Relaxed structures from a DFT study of the reaction Cl* + H* → HCl(g) (recombinative desorption) at the two atoms of one dimer (Si-Cl and Si-H) on otherwise clean Si(001)-2×1, with one Sb atom just under the site

They can include metastable forms and reference structures, such as a clean host or a free molecule. Learned potentials proposed many of the starting structures, and made any amorphous part.

A slab (ClH33SbSi111, net moment 1 μB), relaxed in r2SCAN+rVV10 with the first 64 atoms held:
146
Lattice="15.3748 0 0 0 15.3748 0 0 0 25" pbc="T T F"
H 1.922 0.789 6
H 5.766 0.789 6
H 9.609 0.789 6
H 13.453 0.789 6
H 1.922 3.055 6
H 5.766 3.055 6
H 9.609 3.055 6
H 13.453 3.055 6
H 1.922 4.633 6
H 5.766 4.633 6
H 9.609 4.633 6
H 13.453 4.633 6
H 1.922 6.899 6
H 5.766 6.899 6
H 9.609 6.899 6
H 13.453 6.899 6
H 1.922 8.476 6
H 5.766 8.476 6
H 9.609 8.476 6
H 13.453 8.476 6
H 1.922 10.742 6
H 5.766 10.742 6
H 9.609 10.742 6
H 13.453 10.742 6
H 1.922 12.32 6
H 5.766 12.32 6
H 9.609 12.32 6
H 13.453 12.32 6
H 1.922 14.586 6
H 5.766 14.586 6
H 9.609 14.586 6
H 13.453 14.586 6
Si 1.922 1.922 6.968
Si 5.766 1.922 6.968
Si 9.609 1.922 6.968
Si 13.453 1.922 6.968
Si 1.922 5.766 6.968
Si 5.766 5.766 6.968
Si 9.609 5.766 6.968
Si 13.453 5.766 6.968
Si 1.922 9.609 6.968
Si 5.766 9.609 6.968
Si 9.609 9.609 6.968
Si 13.453 9.609 6.968
Si 1.922 13.453 6.968
Si 5.766 13.453 6.968
Si 9.609 13.453 6.968
Si 13.453 13.453 6.968
Si 0 1.922 8.327
Si 3.844 1.922 8.327
Si 7.687 1.922 8.327
Si 11.531 1.922 8.327
Si 0 5.766 8.327
Si 3.844 5.766 8.327
Si 7.687 5.766 8.327
Si 11.531 5.766 8.327
Si 0 9.609 8.327
Si 3.844 9.609 8.327
Si 7.687 9.609 8.327
Si 11.531 9.609 8.327
Si 0 13.453 8.327
Si 3.844 13.453 8.327
Si 7.687 13.453 8.327
Si 11.531 13.453 8.327
Si 3.869 0.002 9.694
Si 7.635 0.002 9.692
Si 15.314 -0.001 9.68
Si 3.89 3.838 9.674
Si 7.672 3.845 9.689
Si 11.584 3.843 9.69
Si 15.344 3.842 9.684
Si 3.848 7.691 9.677
Si 7.637 7.684 9.683
Si 11.564 7.688 9.676
Si 15.309 7.689 9.679
Si 3.905 11.533 9.679
Si 7.675 11.53 9.686
Si 11.591 11.53 9.684
Si 15.358 11.532 9.683
Si 11.546 15.373 9.688
Si 1.893 0.002 10.942
Si 1.938 3.838 10.936
Si 1.885 7.693 10.941
Si 9.601 7.684 10.935
Si 1.953 11.535 10.939
Si 9.586 0.007 10.962
Si 9.63 3.824 10.966
Si 9.637 11.521 10.953
Si 13.43 0 11.135
Si 5.776 3.808 11.121
Si 13.473 3.842 11.149
Si 5.733 7.714 11.118
Si 13.432 7.686 11.144
Si 5.792 11.545 11.134
Si 13.483 11.535 11.138
Si 5.751 0.012 11.159
Si 9.732 5.768 12.238
Si 1.923 1.924 12.273
Si 9.609 1.913 12.312
Si 1.883 5.763 12.253
Si 1.924 9.615 12.269
Si 9.666 9.591 12.262
Si 9.62 13.446 12.277
Si 1.927 13.454 12.268
Si 5.593 5.761 12.45
Si 13.447 1.912 12.548
Si 5.746 9.623 12.541
Si 13.458 9.618 12.542
Si 13.456 13.457 12.546
Si 5.789 1.928 12.594
Si 13.433 5.766 12.557
Si 5.773 13.456 12.558
Si 7.807 9.633 13.735
Si 0.099 1.811 13.8
Si 7.835 1.842 13.839
Si 3.737 2.04 13.809
Si 11.442 2.047 13.829
Si 3.664 5.652 13.806
Si 11.428 5.685 13.84
Si 0.085 5.868 13.797
Si 0.105 9.509 13.798
Si 3.732 9.732 13.816
Si 11.439 9.682 13.798
Si 3.741 13.353 13.804
Si 11.434 13.366 13.806
Si 0.108 13.56 13.8
Si 7.8 13.58 13.817
Sb 7.756 5.719 13.889
Si 2.854 0.008 14.538
Si 10.549 0.02 14.542
Si 0.975 3.84 14.54
Si 2.832 7.705 14.535
Si 0.993 11.535 14.539
Si 8.756 11.602 14.532
Si 10.949 7.706 14.983
Si 8.678 3.645 15.11
Si 8.557 7.871 15.084
Si 10.964 11.527 15.242
Si 0.631 0 15.257
Si 8.328 0.001 15.253
Si 3.198 3.841 15.282
Si 11.06 3.85 15.332
Si 0.612 7.688 15.251
Si 3.217 11.546 15.274
H 11.427 7.711 16.397
Cl 7.793 7.908 17.006

A slab (ClH33SbSi111, net moment 1 μB), relaxed in r2SCAN+rVV10 with the first 64 atoms held:
146
Lattice="15.3748 0 0 0 15.3748 0 0 0 25" pbc="T T F"
H 1.922 0.789 6
H 5.766 0.789 6
H 9.609 0.789 6
H 13.453 0.789 6
H 1.922 3.055 6
H 5.766 3.055 6
H 9.609 3.055 6
H 13.453 3.055 6
H 1.922 4.633 6
H 5.766 4.633 6
H 9.609 4.633 6
H 13.453 4.633 6
H 1.922 6.899 6
H 5.766 6.899 6
H 9.609 6.899 6
H 13.453 6.899 6
H 1.922 8.476 6
H 5.766 8.476 6
H 9.609 8.476 6
H 13.453 8.476 6
H 1.922 10.742 6
H 5.766 10.742 6
H 9.609 10.742 6
H 13.453 10.742 6
H 1.922 12.32 6
H 5.766 12.32 6
H 9.609 12.32 6
H 13.453 12.32 6
H 1.922 14.586 6
H 5.766 14.586 6
H 9.609 14.586 6
H 13.453 14.586 6
Si 1.922 1.922 6.968
Si 5.766 1.922 6.968
Si 9.609 1.922 6.968
Si 13.453 1.922 6.968
Si 1.922 5.766 6.968
Si 5.766 5.766 6.968
Si 9.609 5.766 6.968
Si 13.453 5.766 6.968
Si 1.922 9.609 6.968
Si 5.766 9.609 6.968
Si 9.609 9.609 6.968
Si 13.453 9.609 6.968
Si 1.922 13.453 6.968
Si 5.766 13.453 6.968
Si 9.609 13.453 6.968
Si 13.453 13.453 6.968
Si 0 1.922 8.327
Si 3.844 1.922 8.327
Si 7.687 1.922 8.327
Si 11.531 1.922 8.327
Si 0 5.766 8.327
Si 3.844 5.766 8.327
Si 7.687 5.766 8.327
Si 11.531 5.766 8.327
Si 0 9.609 8.327
Si 3.844 9.609 8.327
Si 7.687 9.609 8.327
Si 11.531 9.609 8.327
Si 0 13.453 8.327
Si 3.844 13.453 8.327
Si 7.687 13.453 8.327
Si 11.531 13.453 8.327
Si 3.915 0.001 9.685
Si 7.679 -0.001 9.691
Si 11.589 0.001 9.689
Si 15.36 0 9.688
Si 3.854 3.838 9.68
Si 7.641 3.849 9.693
Si 11.555 3.841 9.683
Si 15.311 3.842 9.679
Si 3.888 7.692 9.673
Si 7.657 7.686 9.677
Si 11.581 7.687 9.684
Si 15.345 7.688 9.683
Si 3.867 11.531 9.688
Si 7.634 11.528 9.689
Si 11.55 11.531 9.683
Si 15.32 11.534 9.676
Si 1.959 0.001 10.94
Si 1.888 3.836 10.94
Si 1.937 7.691 10.938
Si 9.616 7.693 10.938
Si 1.896 11.532 10.941
Si 9.64 0.009 10.965
Si 9.602 3.827 10.959
Si 9.591 11.524 10.953
Si 5.802 0.006 11.148
Si 13.482 0.003 11.144
Si 5.733 3.814 11.129
Si 13.432 3.835 11.14
Si 5.772 7.72 11.121
Si 13.468 7.682 11.143
Si 5.744 11.534 11.148
Si 13.435 11.544 11.125
Si 9.702 5.77 12.234
Si 1.931 1.919 12.275
Si 9.644 1.921 12.309
Si 1.888 5.765 12.254
Si 1.923 9.61 12.267
Si 9.589 9.599 12.27
Si 9.612 13.447 12.278
Si 1.929 13.454 12.267
Si 5.612 5.775 12.46
Si 13.453 5.756 12.549
Si 13.476 9.625 12.52
Si 13.457 13.453 12.549
Si 5.795 1.917 12.579
Si 13.452 1.919 12.558
Si 5.767 9.616 12.567
Si 5.775 13.457 12.557
Si 3.751 1.811 13.809
Si 11.437 1.862 13.818
Si 0.108 2.029 13.802
Si 7.832 2.022 13.839
Si 0.094 5.651 13.805
Si 11.435 5.747 13.807
Si 3.672 5.879 13.802
Si 3.732 9.501 13.807
Si 11.447 9.595 13.75
Si 0.108 9.723 13.801
Si 7.813 9.725 13.801
Si 0.111 13.35 13.799
Si 7.801 13.351 13.812
Si 3.744 13.561 13.805
Si 11.436 13.57 13.814
Sb 7.762 5.648 13.911
Si 0.999 0.003 14.535
Si 2.839 3.828 14.539
Si 0.98 7.687 14.531
Si 2.856 11.535 14.54
Si 10.5 11.576 14.541
Si 8.71 15.365 14.523
Si 10.726 3.801 14.915
Si 10.85 7.702 15.007
Si 8.453 7.853 15.062
Si 10.922 0.015 15.236
Si 0.618 3.838 15.269
Si 3.2 7.693 15.275
Si 0.631 11.537 15.258
Si 8.289 11.541 15.268
Si 3.221 15.373 15.267
Si 8.383 3.661 15.523
H 11.385 7.729 16.398
Cl 7.745 7.839 17.006

A slab (H32SbSi111, net moment 1 μB), relaxed in r2SCAN+rVV10 with the first 64 atoms held:
144
Lattice="15.3748 0 0 0 15.3748 0 0 0 25" pbc="T T F"
H 1.922 0.789 6
H 5.766 0.789 6
H 9.609 0.789 6
H 13.453 0.789 6
H 1.922 3.055 6
H 5.766 3.055 6
H 9.609 3.055 6
H 13.453 3.055 6
H 1.922 4.633 6
H 5.766 4.633 6
H 9.609 4.633 6
H 13.453 4.633 6
H 1.922 6.899 6
H 5.766 6.899 6
H 9.609 6.899 6
H 13.453 6.899 6
H 1.922 8.476 6
H 5.766 8.476 6
H 9.609 8.476 6
H 13.453 8.476 6
H 1.922 10.742 6
H 5.766 10.742 6
H 9.609 10.742 6
H 13.453 10.742 6
H 1.922 12.32 6
H 5.766 12.32 6
H 9.609 12.32 6
H 13.453 12.32 6
H 1.922 14.586 6
H 5.766 14.586 6
H 9.609 14.586 6
H 13.453 14.586 6
Si 1.922 1.922 6.968
Si 5.766 1.922 6.968
Si 9.609 1.922 6.968
Si 13.453 1.922 6.968
Si 1.922 5.766 6.968
Si 5.766 5.766 6.968
Si 9.609 5.766 6.968
Si 13.453 5.766 6.968
Si 1.922 9.609 6.968
Si 5.766 9.609 6.968
Si 9.609 9.609 6.968
Si 13.453 9.609 6.968
Si 1.922 13.453 6.968
Si 5.766 13.453 6.968
Si 9.609 13.453 6.968
Si 13.453 13.453 6.968
Si 0 1.922 8.327
Si 3.844 1.922 8.327
Si 7.687 1.922 8.327
Si 11.531 1.922 8.327
Si 0 5.766 8.327
Si 3.844 5.766 8.327
Si 7.687 5.766 8.327
Si 11.531 5.766 8.327
Si 0 9.609 8.327
Si 3.844 9.609 8.327
Si 7.687 9.609 8.327
Si 11.531 9.609 8.327
Si 0 13.453 8.327
Si 3.844 13.453 8.327
Si 7.687 13.453 8.327
Si 11.531 13.453 8.327
Si 3.914 0.001 9.684
Si 7.679 0.001 9.689
Si 11.591 0 9.686
Si 15.365 -0.001 9.683
Si 3.852 3.84 9.678
Si 7.639 3.846 9.688
Si 11.558 3.841 9.679
Si 15.312 3.842 9.679
Si 3.887 7.692 9.673
Si 7.669 7.686 9.684
Si 11.58 7.688 9.69
Si 15.345 7.689 9.682
Si 3.862 11.531 9.687
Si 7.633 11.53 9.688
Si 11.548 11.53 9.685
Si 15.315 11.532 9.679
Si 1.959 0 10.942
Si 1.888 3.839 10.941
Si 9.601 3.823 10.949
Si 1.936 7.694 10.938
Si 1.892 11.534 10.943
Si 9.641 0.003 10.96
Si 9.623 7.703 10.966
Si 9.587 11.535 10.954
Si 5.801 0.005 11.145
Si 5.732 3.816 11.125
Si 13.43 3.839 11.139
Si 5.777 7.721 11.118
Si 13.472 7.686 11.144
Si 5.741 11.537 11.144
Si 13.43 11.534 11.133
Si 13.489 15.367 11.133
Si 9.703 5.752 12.236
Si 1.933 1.92 12.271
Si 9.638 1.92 12.294
Si 1.883 5.768 12.253
Si 1.92 9.611 12.268
Si 9.616 9.621 12.295
Si 1.928 13.455 12.271
Si 9.617 13.453 12.278
Si 13.471 1.911 12.535
Si 5.594 5.777 12.453
Si 13.45 5.758 12.548
Si 13.459 9.617 12.539
Si 13.459 13.449 12.545
Si 5.784 1.919 12.571
Si 5.761 9.616 12.56
Si 5.772 13.459 12.552
Si 3.747 1.813 13.813
Si 11.466 1.792 13.799
Si 0.114 2.021 13.796
Si 7.827 1.998 13.815
Si 0.091 5.655 13.804
Si 11.44 5.839 13.821
Si 3.663 5.882 13.804
Si 3.73 9.503 13.805
Si 11.447 9.526 13.805
Si 0.103 9.719 13.801
Si 7.789 9.792 13.812
Si 0.109 13.343 13.801
Si 7.8 13.354 13.798
Si 11.438 13.549 13.798
Si 3.744 13.562 13.804
Sb 7.741 5.662 13.918
Si 2.835 3.829 14.539
Si 0.974 7.687 14.537
Si 2.857 11.536 14.538
Si 10.546 11.541 14.528
Si 0.994 15.368 14.537
Si 8.708 15.353 14.51
Si 10.626 3.794 14.576
Si 8.798 7.879 14.602
Si 0.614 3.836 15.261
Si 3.198 7.697 15.276
Si 11.007 7.7 15.28
Si 0.632 11.531 15.261
Si 8.326 11.574 15.28
Si 3.218 15.372 15.267
Si 10.921 15.359 15.254
Si 8.432 3.64 15.464

A slab (H32SbSi111, net moment 1 μB), relaxed in r2SCAN+rVV10 with the first 64 atoms held:
144
Lattice="15.3748 0 0 0 15.3748 0 0 0 25" pbc="T T F"
H 1.922 0.789 6
H 5.766 0.789 6
H 9.609 0.789 6
H 13.453 0.789 6
H 1.922 3.055 6
H 5.766 3.055 6
H 9.609 3.055 6
H 13.453 3.055 6
H 1.922 4.633 6
H 5.766 4.633 6
H 9.609 4.633 6
H 13.453 4.633 6
H 1.922 6.899 6
H 5.766 6.899 6
H 9.609 6.899 6
H 13.453 6.899 6
H 1.922 8.476 6
H 5.766 8.476 6
H 9.609 8.476 6
H 13.453 8.476 6
H 1.922 10.742 6
H 5.766 10.742 6
H 9.609 10.742 6
H 13.453 10.742 6
H 1.922 12.32 6
H 5.766 12.32 6
H 9.609 12.32 6
H 13.453 12.32 6
H 1.922 14.586 6
H 5.766 14.586 6
H 9.609 14.586 6
H 13.453 14.586 6
Si 1.922 1.922 6.968
Si 5.766 1.922 6.968
Si 9.609 1.922 6.968
Si 13.453 1.922 6.968
Si 1.922 5.766 6.968
Si 5.766 5.766 6.968
Si 9.609 5.766 6.968
Si 13.453 5.766 6.968
Si 1.922 9.609 6.968
Si 5.766 9.609 6.968
Si 9.609 9.609 6.968
Si 13.453 9.609 6.968
Si 1.922 13.453 6.968
Si 5.766 13.453 6.968
Si 9.609 13.453 6.968
Si 13.453 13.453 6.968
Si 0 1.922 8.327
Si 3.844 1.922 8.327
Si 7.687 1.922 8.327
Si 11.531 1.922 8.327
Si 0 5.766 8.327
Si 3.844 5.766 8.327
Si 7.687 5.766 8.327
Si 11.531 5.766 8.327
Si 0 9.609 8.327
Si 3.844 9.609 8.327
Si 7.687 9.609 8.327
Si 11.531 9.609 8.327
Si 0 13.453 8.327
Si 3.844 13.453 8.327
Si 7.687 13.453 8.327
Si 11.531 13.453 8.327
Si 3.863 0 9.688
Si 7.632 0.001 9.688
Si 11.548 0 9.684
Si 15.315 0 9.679
Si 3.887 3.839 9.673
Si 7.668 3.845 9.684
Si 11.579 3.843 9.69
Si 15.345 3.843 9.681
Si 3.852 7.691 9.679
Si 7.639 7.685 9.688
Si 11.558 7.69 9.679
Si 15.312 7.689 9.679
Si 3.914 11.53 9.684
Si 7.679 11.53 9.69
Si 11.59 11.531 9.687
Si 15.364 11.533 9.683
Si 1.892 0 10.943
Si 1.936 3.841 10.937
Si 1.888 7.695 10.941
Si 9.601 7.707 10.949
Si 1.959 11.534 10.94
Si 9.622 3.827 10.965
Si 9.641 11.528 10.961
Si 9.587 15.37 10.953
Si 5.777 3.809 11.118
Si 13.471 3.846 11.144
Si 5.732 7.715 11.126
Si 13.43 7.692 11.139
Si 5.801 11.525 11.145
Si 13.488 11.538 11.133
Si 5.741 15.368 11.145
Si 13.429 15.372 11.133
Si 9.703 5.777 12.236
Si 1.919 1.923 12.267
Si 9.613 1.908 12.294
Si 1.884 5.766 12.253
Si 1.932 9.615 12.27
Si 9.639 9.61 12.294
Si 1.928 13.454 12.271
Si 9.616 13.452 12.278
Si 13.457 1.914 12.539
Si 5.596 5.752 12.452
Si 13.45 5.774 12.547
Si 13.471 9.619 12.535
Si 13.459 13.457 12.543
Si 5.76 1.914 12.562
Si 5.783 9.612 12.573
Si 5.773 13.445 12.554
Si 7.788 1.736 13.814
Si 0.102 1.811 13.8
Si 3.727 2.028 13.804
Si 11.445 2.007 13.804
Si 3.665 5.649 13.805
Si 11.44 5.692 13.82
Si 0.092 5.874 13.802
Si 0.113 9.509 13.798
Si 7.827 9.531 13.816
Si 3.745 9.72 13.81
Si 11.466 9.738 13.799
Si 3.745 13.343 13.806
Si 11.438 13.358 13.798
Si 7.8 13.55 13.801
Si 0.109 13.559 13.8
Sb 7.741 5.862 13.921
Si 0.976 3.841 14.533
Si 2.835 7.702 14.536
Si 0.995 11.534 14.538
Si 8.708 11.55 14.509
Si 2.853 15.369 14.535
Si 10.547 15.367 14.529
Si 8.799 3.646 14.606
Si 10.627 7.737 14.581
Si 3.199 3.835 15.277
Si 11.008 3.833 15.281
Si 0.615 7.692 15.259
Si 3.219 11.534 15.268
Si 10.922 11.547 15.252
Si 8.327 15.329 15.283
Si 0.63 15.372 15.258
Si 8.431 7.888 15.466
